Relaxed point defects in AgSrYS3 (C2/m)

Each is one defect in a periodic cell, named by the atoms that it adds and removes. Nearby atoms may have rearranged, and its site needn't be the most stable one. Unless it was free, the lattice is the bulk crystal's, which may come from another functional.

Y in place of one Ag atom (Ag7S24Sr8Y9, charge +2), loosely relaxed in r2SCAN:
48
Lattice="8.6657 -5.9568 -0.0279 6.7248 1.9856 8.1052 -1.9409 -7.9424 8.1331" pbc="T T T"
S 0.018 0.003 0.018
Sr 2.167 -1.981 0.548
Ag 7.761 -5.949 2.319
S 2.298 -4 2.926
S 2.306 -0.002 2.938
Y 4.982 -3.943 3.263
S 7.719 -7.97 3.993
S 7.714 -3.947 4.007
Y 10.482 -3.916 4.694
Y 1.828 -2.036 4.718
Y 1.679 -5.96 4.77
S 4.595 -5.96 5.176
S 4.471 -1.999 5.184
Y 7.319 -5.97 5.633
Ag 7.652 -9.894 5.785
Ag 7.679 -1.986 5.797
S 9.922 -5.964 6.492
S 1.549 -7.923 6.645
S 1.558 -3.971 6.637
S 10.219 -1.994 6.623
Sr 13.294 -5.956 7.515
Sr 4.48 -7.983 7.595
Sr 4.482 -3.944 7.606
S 6.733 -9.911 8.107
S 6.732 -2.025 8.114
S 6.727 -5.956 8.153
Sr 8.916 -7.993 8.726
Sr 0.238 -5.962 8.701
Sr 8.936 -3.934 8.712
S 11.91 -7.951 9.54
S 11.926 -3.987 9.531
S 3.261 -9.925 9.582
S 3.274 -5.952 9.611
Ag 5.809 -9.796 10.43
Ag 5.78 -2.061 10.426
Ag 5.788 -5.978 10.507
S 9.032 -9.918 11.034
S 9 -5.936 11.037
Y 11.678 -6.003 11.378
Y 11.752 -9.936 11.48
Y 3.084 -7.937 11.492
S 5.761 -7.952 12.218
S 5.768 -3.95 12.205
Y 8.452 -7.944 12.885
S 11.188 -11.931 13.309
S 11.181 -7.926 13.267
Ag 5.711 -5.955 13.91
Sr 11.316 -9.927 15.632

Y in place of one Sr atom (Ag16S48Sr15Y17, charge +1), relaxed in r2SCAN:
96
Lattice="8.6657 -9.928 -0.0279 -10.6067 -1.9856 8.161 -6.7248 -9.928 -8.1052" pbc="T T T"
Sr -4.565 -11.914 -7.53
S -1.55 -15.864 -6.628
Ag 0.991 -15.887 -5.761
Ag -7.671 -9.927 -5.761
S -4.44 -13.883 -5.153
S -4.453 -9.921 -5.159
Y -1.729 -17.872 -4.763
Y -1.722 -13.889 -4.735
Y -1.726 -9.927 -4.749
S 0.955 -13.884 -4.047
S -7.707 -11.897 -4.015
S -7.705 -7.958 -4.012
Y 3.642 -13.895 -3.367
Y -5.034 -19.857 -3.332
Y -5.029 -15.88 -3.335
Y -5.027 -11.903 -3.328
Y -5.026 -7.945 -3.324
S -2.305 -15.887 -2.931
S -10.961 -13.913 -2.931
S -10.977 -9.929 -2.92
S -2.292 -3.951 -2.937
S -2.301 -11.838 -2.833
S -2.301 -8.01 -2.835
Ag -7.75 -17.827 -2.285
Ag 0.901 -15.885 -2.341
Ag -7.767 -13.916 -2.322
Ag 0.927 -11.889 -2.335
Ag -7.73 -9.927 -2.297
Ag 0.93 -7.949 -2.336
S 3.439 -11.906 -1.466
S 3.445 -7.932 -1.469
S -5.203 -17.867 -1.448
S -5.223 -13.899 -1.443
S -13.858 -11.922 -1.424
S -5.088 -9.923 -1.384
S -5.217 -5.944 -1.44
Sr -2.224 -13.911 -0.568
Y -2.207 -9.923 -0.573
Sr -2.215 -5.938 -0.569
Sr -2.176 -1.979 -0.558
Sr -10.846 -15.884 -0.536
Sr -10.845 -11.91 -0.546
Sr -10.849 -7.944 -0.539
S -0.172 -11.747 -0.054
S -0.17 -8.102 -0.059
S -0.021 -15.846 0.006
S -8.681 -13.895 0.027
S -8.666 -9.917 0.02
S -0.011 -4.003 0.01
S -0.012 -0.008 0.009
S -8.683 -17.874 0.054
Sr -6.507 -19.861 0.601
Sr -6.516 -15.89 0.603
Sr 2.136 -13.876 0.561
Sr -6.513 -11.908 0.604
Sr 2.17 -9.92 0.566
Sr -6.512 -7.934 0.602
Sr 2.149 -5.968 0.568
S -3.436 -11.837 1.394
S -3.438 -8.019 1.394
S -3.49 -15.894 1.501
S -12.156 -13.897 1.534
S -12.145 -9.926 1.536
S 5.177 -9.924 1.455
S -3.491 -3.972 1.474
Ag -9.605 -13.901 2.369
Ag -0.902 -11.86 2.376
Ag -9.597 -9.911 2.37
Ag -0.904 -7.986 2.365
Ag -9.608 -5.971 2.38
Ag -0.945 -3.95 2.353
S 2.258 -11.91 2.911
S 2.257 -7.94 2.919
S -6.379 -5.954 2.948
S -6.374 -17.882 2.991
S -6.373 -13.895 2.96
S -6.39 -9.921 2.967
Y -3.658 -13.883 3.359
Y -3.669 -9.929 3.367
Y -12.325 -7.95 3.426
Y -3.66 -5.962 3.351
Y -3.67 -1.981 3.366
S -0.976 -13.89 4.043
S -0.982 -5.966 4.037
S -9.64 -11.908 4.081
S -1.002 -9.92 4.123
S -9.654 -7.943 4.119
Y -6.961 -11.907 4.783
Y -6.961 -7.935 4.784
Y -6.959 -3.971 4.792
S -4.237 -11.911 5.189
S -4.235 -7.94 5.18
Ag -1.014 -11.941 5.809
Ag -9.689 -5.93 5.822
S -7.148 -5.959 6.681
Sr -4.116 -9.927 7.576
